Crystal record: Cs2KRbAs6 (Fmm2)

Cs2KRbAs6 was modelled from CsRbAs3 (Fmmm; itself a constructed crystal) by replacing 50% of the Rb by K in an ordered pattern.

How was it computed?
We optimised the atoms and lattice with plane-wave HSE06 in VASP, keeping the symmetry. For comparison we relaxed it with r2SCAN (VASP) and the machine-learned potential PET-MAD-S 1.6.

Computing times, on virtual CPUs of a shared Intel Xeon server
Method | k-points | One run
HSE06 (VASP) | 3×3×3 | 6.2 min on 16 CPUs
r2SCAN (VASP) | 4×4×4 | 4.2 min on 2 CPUs
r2SCAN+D4 (VASP) | 4×4×4 | 4.7 min on 2 CPUs
TASK (VASP) | 4×4×4 | 31 min on 1 CPU
HSE12 (VASP) | 3×3×3 | 3.9 min on 16 CPUs
PET-MAD-S 1.6 | n/a | under 1 s on 1 CPU
One run is the wall time to compute the 10-atom cell from scratch, at fixed geometry with those k-points, plus any analysis of its bands, orbitals and charges, which differs between methods. Semilocal runs correct the energies, forces and stresses of HSE06 (VASP) and HSE12 (VASP) for a coarse k-mesh, and a single run's time leaves them out.

The HSE06 k-mesh is coarse, which can put its gap about 0.05 eV off.

Where are the atoms?
The crystal is orthorhombic (Fmm2). Its primitive cell in POSCAR format:
Cs2KRbAs6
1.0
0 5.1261 8.1598
4.5547 0 8.1598
4.5547 5.1261 0
As K Rb Cs
6 1 1 2
Direct
0.3522 0.3576 0.6424
0.6424 0.6478 0.3522
0.2001 0.6541 0.8005
0.8005 0.3454 0.2001
0.6546 0.1995 0.3459
0.3459 0.7999 0.6546
0.2467 0.7533 0.2467
0.7615 0.2385 0.7615
0.248 0.252 0.248
0.748 0.752 0.748

Cs has 8 As at 3.83 to 3.88 Å.

What is known of its stability?
At 0 K, PBEsol in the program VASP finds it unstable, with imaginary vibration at the zone centre (down to 32i cm⁻¹).

What does the calculation predict?
Property | HSE06 | r2SCAN | PET-MAD-S 1.6
Band gap (eV) | 0.89 | 0.59 | n/a
Formation energy (eV/atom) | −0.484 | −0.568 | −0.565
Volume per atom (Å³) | 38.10 | 37.49 | 37.27
Harmonic-mean hole mass (m_e) | 0.53 | 0.56 | n/a

In HSE06 the gap is indirect. Local-orbital LDA in the program SIESTA disagrees on the band gap, giving 0.12 eV. PBEsol in the program VASP disagrees on the band gap, giving 0.25 eV.